Relaxed structures: I4/mmm MoSi2(001) on Fm-3m MnO(100)

2 cells of MoSi2(001) on 1 of MnO(100), with [100] along [011]; the film is strained by −1.8% and −3.7% in the plane and +1.5% along its normal. The learned potential PET-MAD placed the film on the substrate, for up to three pairs of terminations. DFT then relaxed up to 6 Å on each side of the interface, with the rest of the substrate held and the rest of the film rigid, and the same atoms of each slab alone.

The interface (18 Mn, 6 Mo, 18 O and 12 Si atoms), relaxed in r2SCAN+rVV10:
54
Lattice="3.1412 0 0 0 6.158 0 0 0 43.2" pbc="T T F"
O 1.571 1.037 6.734
Mn 0 2.577 6.734
O 1.571 4.116 6.734
Mn 0 5.656 6.734
Mn 1.571 1.1 8.933
O 0 2.639 8.933
Mn 1.571 4.179 8.933
O 0 5.718 8.933
O 1.571 1.163 11.131
Mn 0 2.702 11.131
O 1.571 4.242 11.131
Mn 0 5.781 11.131
Mn 1.571 1.226 13.329
O 0 2.765 13.329
Mn 1.571 4.304 13.329
O 0 5.844 13.329
O 1.571 1.288 15.528
Mn 0 2.828 15.528
O 1.571 4.367 15.528
Mn 0 5.907 15.528
Mn 1.571 1.351 17.726
O 0 2.891 17.726
Mn 1.571 4.43 17.726
O 0 5.97 17.726
O 1.571 1.415 19.931
Mn 0.001 2.954 19.928
O 1.571 4.494 19.931
Mn 0.001 6.034 19.928
Mn 1.572 1.487 22.11
O 0.001 3.017 22.144
Mn 1.572 4.566 22.11
O 0.001 6.096 22.144
O 1.573 1.537 24.308
O 1.573 4.616 24.308
Mn 0.002 0.013 24.424
Mn 0.002 3.092 24.424
Si 1.573 1.542 26.134
Si 1.573 4.62 26.134
Mo 0.003 3.078 27.344
Mo 0.003 6.157 27.344
Si 1.573 1.539 28.689
Si 1.573 4.618 28.689
Si 0.003 3.078 30.012
Si 0.003 6.157 30.012
Mo 1.573 1.538 31.328
Mo 1.573 4.617 31.328
Si 0.003 3.077 32.625
Si 0.003 6.156 32.625
Si 1.571 1.535 33.948
Si 1.571 4.614 33.948
Mo 3.14 3.074 35.198
Mo 3.14 6.153 35.198
Si 1.572 1.534 36.501
Si 1.572 4.613 36.501

The strained slab of I4/mmm MoSi2(001) alone (6 Mo and 12 Si atoms), relaxed in r2SCAN+rVV10:
18
Lattice="3.1412 0 0 0 6.158 0 0 0 24" pbc="T T F"
Si 1.576 1.537 6.793
Si 1.576 4.616 6.793
Mo 0.005 3.076 8.069
Mo 0.005 6.155 8.069
Si 1.575 1.537 9.348
Si 1.575 4.616 9.348
Si 0.004 0 10.667
Si 0.004 3.079 10.667
Mo 1.574 1.54 11.999
Mo 1.574 4.619 11.999
Si 0.003 3.078 13.296
Si 0.003 6.157 13.296
Si 1.571 1.536 14.619
Si 1.571 4.615 14.619
Mo 0 3.075 15.869
Mo 0 6.154 15.869
Si 1.572 1.535 17.172
Si 1.572 4.614 17.172
